Relaxed crystal structures

SrCaCoN2 (C2/m), relaxed in r2SCAN:
{"group": "C2/m", "cell": {"a": 11.539, "b": 4.99, "c": 7.439, "beta": 127}, "sites": [["Sr", "4i", 0.0669, 0, 0.2934], ["Ca", "4i", 0.3186, 0, 0.9399], ["Co", "4i", 0.3713, 0, 0.3739], ["N", "4i", 0.1915, 0, 0.1033], ["N", "4i", 0.4777, 0, 0.6769]]}

CaMgMnN2 (P3m1), relaxed in r2SCAN:
{"group": "P3m1", "cell": {"a": 3.494, "c": 6.115}, "sites": [["Ca", "1a", 0, 0, 0], ["Mg", "1b", "1/3", "2/3", 0.6385], ["Mn", "1c", "2/3", "1/3", 0.3569], ["N", "1b", "1/3", "2/3", 0.2656], ["N", "1c", "2/3", "1/3", 0.7351]]}

LiCaFeN2 (P3m1), relaxed in r2SCAN:
{"group": "P3m1", "cell": {"a": 3.395, "c": 5.708}, "sites": [["Ca", "1a", 0, 0, 0], ["Li", "1b", "1/3", "2/3", 0.6646], ["Fe", "1c", "2/3", "1/3", 0.4178], ["N", "1b", "1/3", "2/3", 0.307], ["N", "1c", "2/3", "1/3", 0.7515]]}

LiCaFeN2 (P3m1), relaxed in r2SCANh:
{"group": "P3m1", "cell": {"a": 3.4, "c": 5.71}, "sites": [["Ca", "1a", 0, 0, 0], ["Li", "1b", "1/3", "2/3", 0.6671], ["Fe", "1c", "2/3", "1/3", 0.4199], ["N", "1b", "1/3", "2/3", 0.3072], ["N", "1c", "2/3", "1/3", 0.7527]]}

CaMgMnP2 (P3m1), relaxed in r2SCAN:
{"group": "P3m1", "cell": {"a": 4.155, "c": 6.91}, "sites": [["Ca", "1a", 0, 0, 0], ["Mg", "1b", "1/3", "2/3", 0.629], ["Mn", "1c", "2/3", "1/3", 0.3656], ["P", "1b", "1/3", "2/3", 0.2564], ["P", "1c", "2/3", "1/3", 0.7402]]}

CaMnZnP2 (P3m1), relaxed in r2SCAN:
{"group": "P3m1", "cell": {"a": 4.03, "c": 6.839}, "sites": [["Ca", "1a", 0, 0, 0], ["Zn", "1b", "1/3", "2/3", 0.6289], ["Mn", "1c", "2/3", "1/3", 0.3732], ["P", "1b", "1/3", "2/3", 0.2633], ["P", "1c", "2/3", "1/3", 0.736]]}

CaMnBeP2 (P3m1), relaxed in r2SCAN:
{"group": "P3m1", "cell": {"a": 3.896, "c": 6.754}, "sites": [["Ca", "1a", 0, 0, 0], ["Be", "1b", "1/3", "2/3", 0.6232], ["Mn", "1c", "2/3", "1/3", 0.381], ["P", "1b", "1/3", "2/3", 0.2761], ["P", "1c", "2/3", "1/3", 0.7295]]}

CaMnBeP2 (P21/c), relaxed in r2SCAN:
{"group": "P2_1/c", "cell": {"a": 6.724, "b": 7.834, "c": 6.723, "beta": 89.85}, "sites": [["Ca", "4e", 0.0023, 0.1251, 0.745], ["Be", "4e", 0.6232, 0.1302, 0.082], ["Mn", "4e", 0.6243, 0.6246, 0.0856], ["P", "4e", 0.281, 0.1113, 0.0714], ["P", "4e", 0.2722, 0.6344, 0.0914]]}

CaZnMnN2 (P3m1), relaxed in r2SCAN:
{"group": "P3m1", "cell": {"a": 3.429, "c": 6.134}, "sites": [["Ca", "1a", 0, 0, 0], ["Zn", "1b", "1/3", "2/3", 0.6458], ["Mn", "1c", "2/3", "1/3", 0.365], ["N", "1b", "1/3", "2/3", 0.2553], ["N", "1c", "2/3", "1/3", 0.7363]]}

CaMnBeAs2 (P3m1), relaxed in r2SCAN:
{"group": "P3m1", "cell": {"a": 4.05, "c": 6.941}, "sites": [["Ca", "1a", 0, 0, 0], ["Be", "1b", "1/3", "2/3", 0.6212], ["Mn", "1c", "2/3", "1/3", 0.3805], ["As", "1b", "1/3", "2/3", 0.2689], ["As", "1c", "2/3", "1/3", 0.7344]]}

CaMnBeP2 (P-3m1), relaxed in r2SCAN:
{"group": "P-3m1", "cell": {"a": 3.891, "c": 13.484}, "sites": [["Ca", "2c", 0, 0, 0.2406], ["Be", "2d", "1/3", "2/3", 0.0593], ["Mn", "2d", "1/3", "2/3", 0.5624], ["P", "2d", "1/3", "2/3", 0.8953], ["P", "2d", "1/3", "2/3", 0.3786]]}

CaMnBeP2 (P4/nmm), relaxed in r2SCAN:
{"group": "P4/nmm", "origin": 2, "cell": {"a": 3.742, "c": 12.215}, "sites": [["Ca", "2c", 0.25, 0.25, 0.7566], ["Be", "2a", 0.75, 0.25, 0], ["Mn", "2b", 0.75, 0.25, 0.5], ["P", "2c", 0.25, 0.25, 0.1017], ["P", "2c", 0.25, 0.25, 0.3792]]}

CaMnBeP2 (P21/m), relaxed in r2SCAN:
{"group": "P2_1/m", "cell": {"a": 6.805, "b": 3.895, "c": 6.703, "beta": 89.82}, "sites": [["Ca", "2e", 0.2456, 0.25, 0.0063], ["Mn", "2e", 0.5888, 0.25, 0.6211], ["Be", "2e", 0.9139, 0.25, 0.3785], ["P", "2e", 0.596, 0.25, 0.2667], ["P", "2e", 0.9331, 0.25, 0.7155]]}

CaMnZnP2 (P21/c), relaxed in r2SCAN:
{"group": "P2_1/c", "cell": {"a": 6.817, "b": 8.083, "c": 6.968, "beta": 89.92}, "sites": [["Ca", "4e", -0.0008, 0.1256, 0.751], ["Zn", "4e", 0.6316, 0.1266, 0.0825], ["Mn", "4e", 0.6241, 0.6255, 0.0844], ["P", "4e", 0.2646, 0.1242, 0.0826], ["P", "4e", 0.265, 0.6233, 0.0832]]}

CaMnZnP2 (P2/m), relaxed in r2SCAN:
{"group": "P2/m", "cell": {"a": 6.819, "b": 4.018, "c": 7.003, "beta": 90.37}, "sites": [["Ca", "1a", 0, 0, 0], ["Ca", "1f", 0, 0.5, 0.5], ["Mn", "2m", 0.3763, 0, 0.669], ["Zn", "2n", 0.3678, 0.5, 0.1677], ["P", "2m", 0.2647, 0, 0.3365], ["P", "2n", 0.2652, 0.5, 0.8347]]}

CaMnZnP2 (P21/m), relaxed in r2SCAN:
{"group": "P2_1/m", "cell": {"a": 7.009, "b": 4.038, "c": 6.802, "beta": 89.74}, "sites": [["Ca", "2e", 0.249, 0.25, -0.002], ["Mn", "2e", 0.5864, 0.25, 0.6215], ["Zn", "2e", 0.9148, 0.25, 0.3671], ["P", "2e", 0.5806, 0.25, 0.2653], ["P", "2e", 0.918, 0.25, 0.7361]]}
